Relaxed point defects in SiAl2S2 (P-3m1)

Each is one defect in a periodic cell, named by the atoms that it adds and removes. Nearby atoms may have rearranged, and its site needn't be the most stable one. Unless it was free, the lattice is the bulk crystal's, which may come from another functional.

One Al vacancy (Al27S28Si14, charge -1), relaxed in r2SCAN+rVV10:
69
Lattice="-7.2849 -6.3089 0 1.8212 -9.4633 0 -3.6424 0 18.8321" pbc="T T T"
Si -5.466 -13.673 0.453
Si -3.645 -10.52 0.465
Si 0.001 -10.517 0.452
Si -5.468 -7.363 0.46
Si -1.819 -7.364 0.468
Si -3.644 -4.208 0.469
Si 0.002 -4.206 0.461
Al -5.465 -13.68 2.894
Al -3.641 -10.519 2.909
Al 0.01 -10.515 2.894
Al -5.47 -7.358 2.899
Al -1.815 -7.366 2.91
Al -3.644 -4.21 2.911
Al 0.003 -4.205 2.905
S -5.465 -11.576 3.888
S -1.809 -11.559 3.887
S -7.284 -8.406 3.898
S -3.65 -8.403 3.886
S 0.005 -8.415 3.899
S -5.47 -5.256 3.898
S -1.819 -5.256 3.888
S -3.652 -10.505 6.945
S -7.288 -10.485 7.103
S -1.812 -7.373 7.097
S -3.672 -4.214 7.096
S -5.489 -13.83 7.768
S -5.609 -7.265 7.762
S -1.675 -0.976 7.78
Al -7.357 -12.537 8.208
Al -3.609 -12.522 8.153
Al -5.409 -9.536 8.156
Al -1.929 -9.483 8.157
Al -3.551 -6.3 8.204
Al -1.871 -3.25 8.208
Al -7.28 -6.296 9.45
Al -7.339 -12.546 10.727
Al -5.396 -9.537 10.676
Al -1.917 -9.473 10.677
Al -3.536 -6.287 10.724
Al -1.85 -3.249 10.73
Al -5.418 -3.056 10.675
S -7.143 -14.818 11.125
S -7.261 -8.24 11.115
S -5.605 -5.325 11.126
S -5.463 -11.589 11.779
S -3.652 -8.395 11.785
S -3.613 -2.097 11.783
S -1.812 -5.267 11.935
S -7.281 -10.502 14.967
S -3.644 -10.515 14.964
S -9.098 -7.359 14.954
S -5.468 -7.353 14.953
S -1.811 -7.368 14.967
S -7.286 -4.21 14.953
S -3.655 -4.21 14.964
Al -9.107 -11.56 15.939
Al -5.465 -11.566 15.947
Al -3.648 -8.404 15.941
Al -3.64 -2.096 15.939
Al -7.281 -8.397 15.959
Al -9.098 -5.258 15.954
Al -5.474 -5.255 15.958
Si -9.105 -11.559 18.385
Si -5.465 -11.563 18.391
Si -7.282 -8.406 18.4
Si -3.644 -8.405 18.383
Si -9.102 -5.252 18.393
Si -5.463 -5.252 18.4
Si -3.64 -2.098 18.382

One Si vacancy (Al28S28Si13, charge -2), loosely relaxed in r2SCAN+rVV10:
69
Lattice="-7.2849 -6.3089 0 1.8212 -9.4633 0 -3.6424 0 18.8321" pbc="T T T"
Si -3.78 -10.464 0.363
Si 0.065 -10.53 0.396
Si -1.605 -7.382 0.392
Si -5.459 -7.082 0.446
Si -0.008 -4.335 0.398
Si -3.978 -4.232 0.496
Al -5.233 -13.808 2.526
Al -3.623 -10.537 2.787
Al -5.396 -7.365 2.848
Al -1.714 -7.395 2.822
Al 0.048 -4.277 2.821
Al -1.753 -1.079 2.825
Al -3.645 -4.236 2.906
S -5.402 -11.684 3.721
S 0.159 -8.415 3.738
S -1.784 -11.545 3.834
S -7.227 -8.473 3.832
S -3.556 -8.437 3.815
S -1.786 -5.291 3.847
S -5.406 -5.302 3.961
S -5.468 -13.627 7.12
S -7.294 -10.48 7.115
S -3.654 -10.479 7.106
S -5.466 -7.325 7.113
S -1.828 -7.323 7.1
S -3.644 -4.163 7.121
S -1.823 -1.011 7.108
Al -7.295 -12.594 8.128
Al -3.644 -12.585 8.138
Al -5.473 -9.435 8.125
Al -1.828 -9.434 8.122
Al -7.284 -6.276 8.129
Al -3.646 -6.28 8.127
Al -1.825 -3.116 8.131
Al -7.286 -12.651 10.701
Al -5.46 -9.502 10.698
Al -1.818 -9.497 10.692
Al -7.273 -6.334 10.702
Al -3.639 -6.339 10.704
Al -5.457 -3.182 10.709
Al -1.811 -3.182 10.704
S -7.279 -14.763 11.71
S -5.463 -11.607 11.722
S -3.641 -8.455 11.709
S -7.275 -8.448 11.715
S -5.457 -5.294 11.729
S -1.82 -5.293 11.717
S -3.63 -2.139 11.724
S -1.871 -7.315 14.86
S -7.339 -10.458 15.003
S -3.677 -10.534 14.995
S -5.492 -7.326 14.984
S -3.727 -4.181 15.015
S -9.169 -7.244 15.105
S -7.44 -4.206 15.08
Al -3.631 -8.379 15.921
Al -9.172 -11.566 15.984
Al -5.526 -11.545 16.002
Al -7.33 -8.339 16.005
Al -5.57 -5.222 16.007
Al -3.663 -2.083 16.043
Al -7.508 -14.584 16.293
Si -3.3 -8.382 18.33
Si -9.111 -11.856 18.385
Si -5.53 -11.546 18.433
Si -7.271 -8.285 18.428
Si -5.675 -5.238 18.438
Si -3.509 -2.156 18.468
Si -8.188 -14.21 18.828

One Si vacancy (Al28S28Si13, charge -1, atomic moments summing to 0.4 μB), relaxed in r2SCAN+rVV10:
69
Lattice="-7.2849 -6.3089 0 1.8212 -9.4633 0 -3.6424 0 18.8321" pbc="T T T"
Si -4.547 -14.201 0
Si -3.776 -10.474 0.365
Si 0.067 -10.537 0.405
Si -1.631 -7.38 0.401
Si -0.001 -4.325 0.395
Si -5.453 -7.078 0.468
Si -3.929 -4.234 0.489
Al -5.2 -13.859 2.522
Al -3.598 -10.567 2.784
Al -1.7 -7.421 2.827
Al 0.065 -4.307 2.815
Al -1.735 -1.116 2.83
Al -5.368 -7.409 2.862
Al -3.615 -4.272 2.902
S -5.381 -11.744 3.676
S 0.194 -8.44 3.711
S -1.765 -11.586 3.826
S -7.203 -8.507 3.832
S -3.529 -8.478 3.828
S -1.762 -5.321 3.849
S -5.386 -5.333 3.944
S -5.469 -13.667 7.119
S -7.288 -10.52 7.113
S -3.649 -10.517 7.114
S -5.465 -7.367 7.123
S -1.825 -7.364 7.117
S -3.646 -4.204 7.115
S -1.824 -1.054 7.109
Al -7.289 -12.623 8.127
Al -3.647 -12.621 8.125
Al -5.47 -9.474 8.127
Al -1.824 -9.472 8.12
Al -7.289 -6.312 8.12
Al -3.645 -6.311 8.123
Al -1.823 -3.159 8.12
Al -7.279 -12.615 10.708
Al -5.462 -9.46 10.709
Al -1.816 -9.461 10.703
Al -7.279 -6.304 10.701
Al -3.64 -6.308 10.705
Al -5.461 -3.146 10.708
Al -1.815 -3.145 10.702
S -7.279 -14.723 11.709
S -5.461 -11.564 11.721
S -7.281 -8.408 11.716
S -3.638 -8.414 11.713
S -5.459 -5.254 11.712
S -1.819 -5.252 11.705
S -3.636 -2.101 11.715
S -1.895 -7.287 14.884
S -3.694 -10.496 15.002
S -7.365 -10.421 14.996
S -5.518 -7.298 14.978
S -3.752 -4.142 15.002
S -7.475 -4.177 15.119
S -9.184 -7.186 15.153
Al -3.666 -8.347 15.927
Al -9.199 -11.52 15.968
Al -5.547 -11.5 15.998
Al -7.345 -8.312 16.012
Al -5.582 -5.199 16.002
Al -3.684 -2.052 16.044
Al -7.545 -14.533 16.306
Si -3.35 -8.381 18.339
Si -9.117 -11.856 18.363
Si -5.529 -11.543 18.423
Si -7.281 -8.294 18.432
Si -5.652 -5.239 18.428
Si -3.509 -2.146 18.462

One Si vacancy (Al28S28Si13, charge +1, atomic moments summing to 0.4 μB), relaxed in r2SCAN+rVV10:
69
Lattice="-7.2849 -6.3089 0 1.8212 -9.4633 0 -3.6424 0 18.8321" pbc="T T T"
Si -5.459 -12.592 0
Si -5.522 -7.175 0.435
Si -3.61 -4.107 0.439
Si -3.757 -10.591 0.495
Si 0.137 -10.432 0.454
Si -1.815 -7.431 0.458
Si 0.126 -4.386 0.515
Al -5.46 -13.351 2.59
Al -3.672 -10.401 2.943
Al 0.042 -10.391 2.884
Al -1.832 -7.265 2.882
Al -5.485 -7.227 2.867
Al -3.63 -4.069 2.871
Al 0.005 -4.116 2.949
S 0.106 -8.212 3.691
S -5.556 -5.048 3.678
S -5.465 -11.459 3.931
S -1.798 -11.416 3.853
S -7.27 -8.301 3.881
S -3.664 -8.274 3.865
S -1.851 -5.16 3.872
S -5.472 -13.661 7.087
S -7.295 -10.505 7.103
S -3.648 -10.511 7.095
S -1.826 -7.354 7.095
S -5.478 -7.349 7.096
S -3.661 -4.2 7.089
S -1.83 -1.039 7.095
Al -7.287 -12.617 8.109
Al -3.657 -12.618 8.11
Al -5.467 -9.458 8.107
Al -1.83 -9.46 8.111
Al -7.295 -6.296 8.111
Al -3.651 -6.306 8.106
Al -1.839 -3.149 8.105
Al -7.288 -12.606 10.69
Al -5.467 -9.458 10.688
Al -1.814 -9.46 10.693
Al -7.274 -6.313 10.693
Al -3.635 -6.303 10.688
Al -1.815 -3.15 10.688
Al -5.459 -3.147 10.693
S -7.273 -14.718 11.699
S -5.463 -11.563 11.704
S -7.282 -8.417 11.717
S -3.641 -8.413 11.697
S -5.455 -5.256 11.706
S -1.821 -5.251 11.706
S -3.633 -2.105 11.707
S -9.113 -7.423 14.949
S -1.808 -7.419 14.9
S -3.612 -10.602 14.965
S -5.477 -7.462 14.977
S -7.245 -4.255 14.956
S -7.379 -10.665 15.142
S -3.54 -4.367 15.155
Al -7.318 -8.485 15.947
Al -3.602 -8.475 15.889
Al -9.1 -5.298 15.883
Al -5.442 -11.615 15.951
Al -5.467 -5.346 15.961
Al -3.613 -2.187 15.965
Al -9.098 -11.836 16.242
Si -3.519 -8.285 18.338
Si -9.221 -5.025 18.317
Si -5.461 -11.445 18.374
Si -7.412 -8.444 18.377
Si -5.484 -5.305 18.393
Si -3.573 -2.235 18.397

One S vacancy (Al28S27Si14, charge -3, atomic moments summing to 0.2 μB), loosely relaxed in r2SCAN+rVV10:
69
Lattice="-7.2849 -6.3089 0 1.8212 -9.4633 0 -3.6424 0 18.8321" pbc="T T T"
Si -5.473 -13.638 0.417
Si -3.687 -10.472 0.443
Si -0.014 -10.476 0.429
Si -5.474 -7.354 0.399
Si -1.843 -7.294 0.36
Si -0.058 -4.204 0.388
Si -3.69 -4.155 0.495
Al -5.481 -13.623 2.838
Al -0.016 -10.471 2.846
Al -5.483 -7.339 2.822
Al -1.843 -7.307 2.794
Al -0.027 -4.179 2.819
Al -3.678 -10.462 2.858
Al -3.678 -4.159 2.895
S -0.03 -8.353 3.841
S -5.493 -11.519 3.874
S -1.843 -11.501 3.885
S -7.303 -8.38 3.854
S -3.65 -8.347 3.859
S -5.504 -5.231 3.876
S -1.843 -5.22 3.868
S -5.467 -13.58 7.118
S -7.281 -10.424 7.124
S -3.643 -10.421 7.129
S -5.464 -7.271 7.126
S -1.822 -7.266 7.135
S -3.646 -4.114 7.127
S -1.822 -0.961 7.124
Al -7.279 -12.539 8.166
Al -3.651 -12.54 8.158
Al -5.464 -9.386 8.171
Al -1.818 -9.384 8.164
Al -7.285 -6.232 8.16
Al -3.648 -6.23 8.166
Al -1.817 -3.079 8.16
Al -7.269 -12.723 10.731
Al -5.456 -9.571 10.738
Al -1.802 -9.563 10.73
Al -7.276 -6.419 10.724
Al -3.64 -6.405 10.733
Al -5.457 -3.257 10.723
Al -1.81 -3.257 10.725
S -3.626 -8.524 11.744
S -1.81 -5.372 11.747
S -3.634 -2.218 11.742
S -7.264 -14.838 11.762
S -5.449 -11.692 11.768
S -7.277 -8.531 11.756
S -5.466 -5.367 11.754
S -7.157 -10.661 15.001
S -3.561 -10.453 14.95
S -9.085 -7.549 14.988
S -1.598 -7.431 15.021
S -5.402 -7.349 14.988
S -3.731 -4.329 14.989
Al -9.076 -11.61 15.887
Al -7.161 -8.503 15.876
Al -3.554 -8.361 15.896
Al -8.724 -5.425 15.922
Al -6.058 -4.878 15.882
Al -3.685 -2.228 15.906
Al -5.18 -11.79 15.965
Si -9.131 -11.528 18.341
Si -7.286 -8.393 18.327
Si -3.646 -8.367 18.346
Si -5.564 -5.169 18.298
Si -3.667 -2.083 18.347
Si -5.497 -11.509 18.398
Si -9.111 -5.23 18.367

One interstitial Al atom (Al29S28Si14, charge +1), relaxed in r2SCAN+rVV10:
71
Lattice="-7.2849 -6.3089 0 1.8212 -9.4633 0 -3.6424 0 18.8321" pbc="T T T"
Si -5.45 -13.48 0.448
Si -0.173 -10.609 0.437
Si -5.297 -7.49 0.435
Si -3.631 -10.526 0.494
Si -1.84 -7.334 0.507
Si -3.624 -4.224 0.499
Si -0.03 -4.233 0.521
Al -7.277 -6.317 1.14
Al -5.447 -13.734 2.94
Al 0.041 -10.495 2.938
Al -5.524 -7.339 2.936
Al -3.641 -10.514 2.958
Al -1.88 -7.361 2.957
Al 0.021 -4.257 2.971
Al -3.62 -4.168 2.956
S -5.442 -11.598 3.914
S -1.807 -11.53 3.921
S -7.286 -8.477 3.926
S -3.684 -8.413 3.917
S -0.051 -8.378 3.905
S -1.831 -5.259 3.919
S -5.403 -5.238 3.931
S -5.475 -13.665 7.124
S -7.29 -10.516 7.124
S -3.65 -10.517 7.12
S -5.468 -7.36 7.126
S -1.83 -7.363 7.12
S -3.65 -4.203 7.119
S -1.827 -1.057 7.128
Al -7.298 -12.621 8.135
Al -3.649 -12.622 8.132
Al -5.468 -9.468 8.133
Al -1.829 -9.468 8.132
Al -7.29 -6.31 8.131
Al -3.645 -6.308 8.132
Al -1.827 -3.165 8.136
Al -7.273 -12.618 10.714
Al -5.457 -9.456 10.712
Al -1.81 -9.463 10.71
Al -7.281 -6.306 10.709
Al -3.642 -6.315 10.71
Al -5.459 -3.152 10.71
Al -1.818 -3.144 10.714
S -7.277 -14.723 11.73
S -5.453 -11.562 11.728
S -7.278 -8.409 11.73
S -3.63 -8.42 11.729
S -5.46 -5.259 11.723
S -1.817 -5.259 11.713
S -3.641 -2.103 11.73
S -7.281 -10.523 14.837
S -5.415 -7.352 14.921
S -7.287 -4.245 14.924
S -3.662 -4.183 14.921
S -3.627 -10.512 14.988
S -9.095 -7.369 14.979
S -1.811 -7.361 14.986
Al -5.49 -11.584 15.842
Al -7.231 -8.438 15.837
Al -9.102 -11.52 15.854
Al -9.096 -5.262 15.948
Al -5.456 -5.256 15.918
Al -3.634 -8.404 15.962
Al -3.63 -2.107 15.957
Si -5.577 -11.644 18.272
Si -9.12 -11.396 18.295
Si -7.135 -8.495 18.265
Si -3.656 -8.378 18.418
Si -9.084 -5.265 18.401
Si -5.467 -5.257 18.361
Si -3.642 -2.134 18.415

One interstitial Al atom (Al29S28Si14, charge +3), relaxed in r2SCAN+rVV10:
71
Lattice="-7.2849 -6.3089 0 1.8212 -9.4633 0 -3.6424 0 18.8321" pbc="T T T"
Si -5.463 -13.669 0.377
Si -0.004 -10.52 0.373
Si -5.457 -7.373 0.372
Si -3.643 -10.524 0.47
Si -1.794 -7.377 0.495
Si -3.668 -4.226 0.487
Si 0.009 -4.188 0.496
Al -5.463 -13.626 2.773
Al -0.052 -10.545 2.769
Al -5.424 -7.403 2.768
Al -3.648 -10.526 2.898
Al -1.893 -7.347 2.937
Al 0.015 -4.293 2.938
Al -3.593 -4.169 2.934
S -5.451 -11.61 3.943
S -1.803 -11.542 3.934
S 0.108 -8.478 3.919
S -3.686 -8.413 3.936
S -7.29 -8.29 3.909
S -5.58 -5.332 3.915
S -1.826 -5.264 3.975
Al -7.292 -6.314 5.449
S -7.266 -10.558 7.012
S -1.881 -7.349 7.029
S -3.614 -4.172 7.027
S -5.459 -13.818 7.082
S -3.646 -10.513 7.071
S -5.619 -7.286 7.089
S -1.693 -0.961 7.075
Al -7.335 -12.655 8.061
Al -3.587 -12.62 8.092
Al -5.5 -9.518 8.091
Al -1.852 -9.414 8.09
Al -3.661 -6.249 8.073
Al -1.761 -3.182 8.061
Al -7.298 -6.306 8.43
Al -7.259 -12.635 10.666
Al -1.795 -9.453 10.687
Al -5.47 -9.449 10.691
Al -3.669 -6.306 10.673
Al -5.467 -3.17 10.689
Al -1.786 -3.118 10.663
Al -7.281 -6.3 10.965
S -3.639 -8.409 11.644
S -1.812 -5.251 11.582
S -3.626 -2.105 11.631
S -5.458 -11.57 11.651
S -7.325 -14.687 11.768
S -7.274 -8.457 11.771
S -5.413 -5.231 11.769
S -7.276 -10.517 14.961
S -3.648 -10.518 14.964
S -9.091 -7.37 14.973
S -5.46 -7.338 14.967
S -1.814 -7.348 14.959
S -7.261 -4.215 14.964
S -3.649 -4.219 14.959
Al -5.469 -11.577 15.946
Al -9.106 -11.547 15.942
Al -3.641 -8.4 15.918
Al -9.096 -5.248 15.921
Al -3.642 -2.112 15.92
Al -7.259 -8.414 15.95
Al -5.456 -5.248 15.991
Si -5.484 -11.589 18.399
Si -9.11 -11.536 18.391
Si -7.246 -8.421 18.403
Si -3.649 -8.401 18.36
Si -9.096 -5.252 18.363
Si -3.644 -2.119 18.364
Si -5.46 -5.251 18.469

One interstitial Al atom (Al29S28Si14, charge -1), loosely relaxed in r2SCAN+rVV10:
71
Lattice="-7.2849 -6.3089 0 1.8212 -9.4633 0 -3.6424 0 18.8321" pbc="T T T"
Si -5.357 -7.479 0.304
Si -5.493 -13.528 0.534
Si -3.611 -10.537 0.549
Si -0.111 -10.503 0.502
Si -1.844 -7.295 0.515
Si -3.614 -4.165 0.5
Si -0.024 -4.214 0.521
Al -7.006 -6.337 1.599
Al -5.365 -8.301 2.612
Al -5.482 -13.591 3.039
Al -3.773 -10.456 2.988
Al -0.084 -10.434 2.95
Al -1.881 -7.263 2.97
Al 0.112 -4.161 2.951
Al -3.676 -4.139 2.954
S -5.485 -5.281 3.735
S -7.326 -8.36 3.876
S -0.092 -8.318 3.936
S -1.827 -5.159 3.908
S -1.878 -11.513 3.956
S -3.557 -8.381 4.042
S -5.48 -11.584 4.097
S -5.462 -13.675 7.141
S -5.465 -7.361 7.138
S -3.644 -4.207 7.129
S -1.818 -1.055 7.136
S -7.288 -10.515 7.154
S -3.643 -10.514 7.164
S -1.819 -7.358 7.153
Al -7.279 -12.625 8.149
Al -3.64 -12.632 8.143
Al -1.813 -9.468 8.147
Al -7.283 -6.319 8.146
Al -3.647 -6.307 8.14
Al -1.827 -3.159 8.145
Al -5.468 -9.46 8.152
Al -7.273 -12.63 10.722
Al -5.451 -9.468 10.725
Al -1.811 -9.478 10.72
Al -7.277 -6.321 10.72
Al -3.633 -6.32 10.715
Al -5.453 -3.163 10.717
Al -1.813 -3.161 10.722
S -7.277 -14.737 11.733
S -5.451 -11.577 11.732
S -7.275 -8.426 11.74
S -3.628 -8.424 11.734
S -5.453 -5.271 11.728
S -1.813 -5.273 11.728
S -3.632 -2.119 11.74
S -7.296 -10.514 14.867
S -5.439 -7.352 14.931
S -7.314 -4.236 14.929
S -3.665 -4.189 14.948
S -3.647 -10.481 14.967
S -1.827 -7.347 15.014
S -9.111 -7.364 15.054
Al -5.483 -11.577 15.895
Al -9.101 -11.515 15.947
Al -7.235 -8.442 15.91
Al -5.483 -5.248 15.949
Al -3.656 -8.389 16.02
Al -9.117 -5.234 16.027
Al -3.689 -2.106 16.001
Si -5.504 -11.582 18.296
Si -7.123 -8.507 18.327
Si -9.096 -11.431 18.375
Si -5.478 -5.223 18.369
Si -3.704 -2.106 18.431
Si -3.652 -8.356 18.464
Si -9.102 -5.209 18.467

One interstitial Al atom (Al29S28Si14, charge -3), loosely relaxed in r2SCAN+rVV10:
71
Lattice="-7.2849 -6.3089 0 1.8212 -9.4633 0 -3.6424 0 18.8321" pbc="T T T"
Si -3.598 -4.231 0.323
Si -5.475 -13.689 0.359
Si -3.612 -10.595 0.38
Si 0.023 -10.56 0.42
Si -5.433 -7.424 0.375
Si -1.803 -7.436 0.373
Si 0.052 -4.232 0.371
Al -1.795 -8.012 2.72
Al -3.489 -4.264 2.743
Al -5.465 -13.496 2.785
Al -3.161 -10.389 2.785
Al -0.231 -10.387 2.845
Al -5.516 -7.349 2.814
Al 0.147 -4.153 2.81
S -1.656 -5.405 3.548
S -5.453 -5.185 3.631
S -5.265 -11.404 3.725
S -7.333 -8.356 3.739
S -1.691 -11.804 3.938
S 0.17 -8.346 3.894
S -3.727 -8.167 4.008
Al -3.463 -5.96 5.381
S -5.531 -13.314 7.046
S -7.356 -10.18 7.091
S -5.541 -6.978 7.145
S -3.74 -10.138 7.167
S -1.872 -0.711 7.185
S -1.898 -7.01 7.364
S -3.744 -3.812 7.395
Al -7.211 -12.241 8.241
Al -1.893 -9.232 8.239
Al -5.595 -9.119 8.235
Al -7.348 -5.91 8.235
Al -3.867 -12.227 8.271
Al -1.786 -2.806 8.257
Al -3.807 -5.975 8.353
Al -5.568 -9.651 10.75
Al -7.303 -6.499 10.741
Al -7.247 -12.782 10.758
Al -1.882 -9.6 10.772
Al -3.77 -6.435 10.845
Al -5.637 -3.315 10.772
Al -1.81 -3.273 10.775
S -1.85 -5.435 11.737
S -3.715 -2.284 11.718
S -7.328 -14.911 11.79
S -3.72 -8.582 11.785
S -5.54 -11.722 11.93
S -7.321 -8.584 11.894
S -5.56 -5.41 11.891
S -7.26 -10.588 14.876
S -3.603 -10.585 14.86
S -9.08 -7.419 14.896
S -5.433 -7.433 14.905
S -1.791 -7.435 14.883
S -7.259 -4.292 14.934
S -3.62 -4.268 14.88
Al -9.082 -11.627 15.864
Al -5.427 -11.618 15.863
Al -7.267 -8.485 15.883
Al -3.61 -8.489 15.878
Al -9.093 -5.321 15.919
Al -5.418 -5.329 15.91
Al -3.616 -2.159 15.885
Si -9.073 -11.592 18.273
Si -5.417 -11.576 18.279
Si -7.26 -8.481 18.301
Si -3.624 -8.475 18.299
Si -9.094 -5.293 18.348
Si -5.408 -5.314 18.336
Si -3.629 -2.128 18.306

One interstitial Al atom (Al29S28Si14, charge -2, atomic moments summing to 0.2 μB), relaxed in r2SCAN+rVV10:
71
Lattice="-7.2849 -6.3089 0 1.8212 -9.4633 0 -3.6424 0 18.8321" pbc="T T T"
Si -3.615 -4.227 0.334
Si -5.476 -13.695 0.396
Si -3.631 -10.591 0.375
Si 0.018 -10.558 0.431
Si -5.436 -7.417 0.394
Si -1.809 -7.419 0.381
Si 0.04 -4.234 0.408
Al -1.812 -8.132 2.683
Al -3.522 -4.242 2.746
Al -5.46 -13.528 2.832
Al -3.165 -10.444 2.766
Al -5.516 -7.354 2.833
Al -0.202 -10.422 2.865
Al 0.12 -4.168 2.855
S -1.723 -5.376 3.613
S -5.436 -5.204 3.708
S -5.29 -11.428 3.768
S -7.321 -8.369 3.785
S 0.145 -8.366 3.913
S -1.704 -11.798 3.964
S -3.727 -8.185 4.028
Al -3.39 -6.106 5.308
S -5.503 -13.467 7.113
S -7.373 -10.336 7.119
S -1.872 -0.865 7.13
S -3.722 -10.291 7.157
S -5.567 -7.168 7.181
S -1.861 -7.198 7.276
S -3.73 -3.928 7.313
Al -7.266 -12.42 8.2
Al -3.777 -12.371 8.249
Al -1.864 -9.374 8.214
Al -5.571 -9.301 8.193
Al -7.376 -6.1 8.191
Al -3.746 -6.117 8.208
Al -1.839 -2.933 8.225
Al -7.336 -6.302 10.743
Al -7.299 -12.603 10.756
Al -5.53 -9.473 10.752
Al -1.863 -9.48 10.766
Al -3.697 -6.293 10.761
Al -5.561 -3.145 10.787
Al -1.834 -3.14 10.766
S -7.337 -14.727 11.776
S -7.315 -8.407 11.813
S -3.689 -8.423 11.755
S -5.514 -5.275 11.795
S -1.855 -5.272 11.769
S -3.687 -2.132 11.773
S -5.527 -11.562 11.856
S -7.273 -10.561 14.895
S -3.61 -10.556 14.88
S -9.095 -7.396 14.898
S -5.444 -7.412 14.916
S -1.795 -7.409 14.898
S -7.262 -4.265 14.931
S -3.635 -4.239 14.901
Al -9.099 -11.604 15.886
Al -5.433 -11.595 15.874
Al -7.282 -8.453 15.896
Al -3.615 -8.458 15.899
Al -9.094 -5.299 15.923
Al -5.43 -5.307 15.926
Al -3.623 -2.132 15.91
Si -9.094 -11.603 18.301
Si -5.428 -11.574 18.292
Si -7.265 -8.471 18.313
Si -3.627 -8.468 18.32
Si -3.631 -2.132 18.336
Si -9.106 -5.292 18.355
Si -5.418 -5.298 18.353

One interstitial Si atom (Al28S28Si15, charge +2), relaxed in r2SCAN+rVV10:
71
Lattice="-7.2849 -6.3089 0 1.8212 -9.4633 0 -3.6424 0 18.8321" pbc="T T T"
Si -5.475 -13.474 0.467
Si -0.153 -10.609 0.451
Si -3.613 -10.523 0.513
Si -5.289 -7.493 0.452
Si -1.842 -7.328 0.539
Si -3.626 -4.224 0.521
Si -0.032 -4.246 0.551
Si -7.258 -6.31 1.025
Al 0.021 -10.507 2.945
Al -5.495 -7.353 2.944
Al -5.455 -13.696 2.952
Al -3.633 -10.513 2.981
Al -1.866 -7.358 2.991
Al -3.62 -4.179 2.981
Al 0.014 -4.249 3.002
S -5.44 -11.585 3.93
S -1.805 -11.541 3.933
S -7.285 -8.438 3.902
S -3.676 -8.411 3.931
S -0.02 -8.398 3.888
S -5.437 -5.251 3.9
S -1.829 -5.258 3.947
S -5.477 -13.666 7.115
S -7.29 -10.513 7.111
S -3.652 -10.517 7.114
S -5.469 -7.361 7.116
S -1.829 -7.363 7.114
S -3.652 -4.204 7.112
S -1.827 -1.055 7.121
Al -7.296 -12.617 8.131
Al -3.652 -12.623 8.13
Al -5.47 -9.467 8.131
Al -1.83 -9.469 8.129
Al -7.29 -6.31 8.129
Al -3.648 -6.31 8.129
Al -1.828 -3.164 8.131
Al -7.274 -12.618 10.714
Al -5.457 -9.457 10.713
Al -1.81 -9.461 10.71
Al -7.283 -6.306 10.71
Al -3.64 -6.313 10.71
Al -5.458 -3.153 10.711
Al -1.819 -3.145 10.713
S -7.277 -14.722 11.736
S -5.454 -11.564 11.732
S -7.278 -8.409 11.732
S -3.63 -8.418 11.731
S -5.46 -5.26 11.726
S -1.816 -5.258 11.719
S -3.641 -2.101 11.731
S -7.284 -10.524 14.841
S -5.415 -7.356 14.925
S -7.297 -4.253 14.935
S -3.669 -4.184 14.93
S -3.628 -10.517 14.984
S -9.1 -7.372 14.975
S -1.821 -7.36 14.984
Al -5.491 -11.588 15.823
Al -9.107 -11.52 15.842
Al -7.235 -8.437 15.819
Al -3.634 -8.412 15.939
Al -9.114 -5.269 15.924
Al -5.461 -5.262 15.909
Al -3.633 -2.105 15.939
Si -5.563 -11.645 18.265
Si -9.115 -11.376 18.296
Si -7.12 -8.497 18.261
Si -3.667 -8.377 18.414
Si -9.097 -5.261 18.395
Si -5.474 -5.263 18.358
Si -3.619 -2.147 18.419

One interstitial Si atom (Al28S28Si15, charge -2), relaxed in r2SCAN+rVV10:
71
Lattice="-7.2849 -6.3089 0 1.8212 -9.4633 0 -3.6424 0 18.8321" pbc="T T T"
Si -3.586 -4.145 0.406
Si -5.377 -13.605 0.463
Si -3.596 -10.433 0.495
Si 0.057 -10.446 0.496
Si -5.415 -7.263 0.454
Si -1.766 -7.254 0.461
Si 0.032 -4.167 0.452
Al -5.401 -13.608 2.897
Al -3.603 -10.453 2.915
Al 0.047 -10.456 2.916
Al -5.415 -7.285 2.891
Al -1.772 -7.282 2.895
Al -3.593 -4.159 2.853
Al 0.038 -4.165 2.887
S -5.426 -11.504 3.907
S -1.78 -11.519 3.889
S -7.23 -8.36 3.882
S -3.593 -8.339 3.892
S 0.051 -8.339 3.895
S -5.408 -5.183 3.901
S -1.785 -5.185 3.907
S -5.544 -7.407 7.025
S -1.898 -7.536 7.144
S -3.724 -4.334 7.241
S -5.56 -13.771 7.296
S -7.39 -10.667 7.274
S -3.742 -10.687 7.27
S -1.894 -1.196 7.253
Al -1.931 -9.608 8.216
Al -5.558 -9.501 8.162
Al -3.71 -6.491 8.161
Al -7.315 -6.449 8.213
Al -1.909 -3.31 8.263
Al -7.424 -12.81 8.375
Al -3.731 -12.802 8.401
S -5.583 -11.276 10.205
Al -5.535 -9.097 10.676
Al -1.937 -9.706 10.784
Al -7.346 -6.511 10.804
Al -3.592 -6.532 10.755
Al -1.891 -3.337 10.842
Al -7.261 -12.827 10.984
Al -5.64 -3.408 11.012
S -7.404 -15.029 11.797
S -5.43 -5.626 11.801
S -3.743 -2.31 11.842
S -7.404 -8.551 11.898
S -3.642 -8.573 11.873
S -1.846 -5.423 11.862
S -5.486 -12.571 12.759
Si -7.232 -4.066 14.755
S -7.227 -10.389 15.031
S -3.536 -10.415 15.041
S -9.102 -7.357 15.007
S -5.395 -7.386 15.001
S -1.856 -7.275 14.99
S -3.501 -4.154 14.984
Al -7.257 -14.636 15.816
Al -5.394 -5.195 15.792
Al -9.003 -11.497 15.977
Al -5.394 -11.47 15.981
Al -3.589 -8.352 16.017
Al -7.255 -8.315 15.991
Al -3.6 -2.074 15.994
Si -9.05 -5.176 18.311
Si -5.412 -5.176 18.295
Si -9.041 -11.489 18.413
Si -5.412 -11.458 18.423
Si -7.229 -8.324 18.427
Si -3.582 -8.329 18.443
Si -3.589 -2.04 18.427
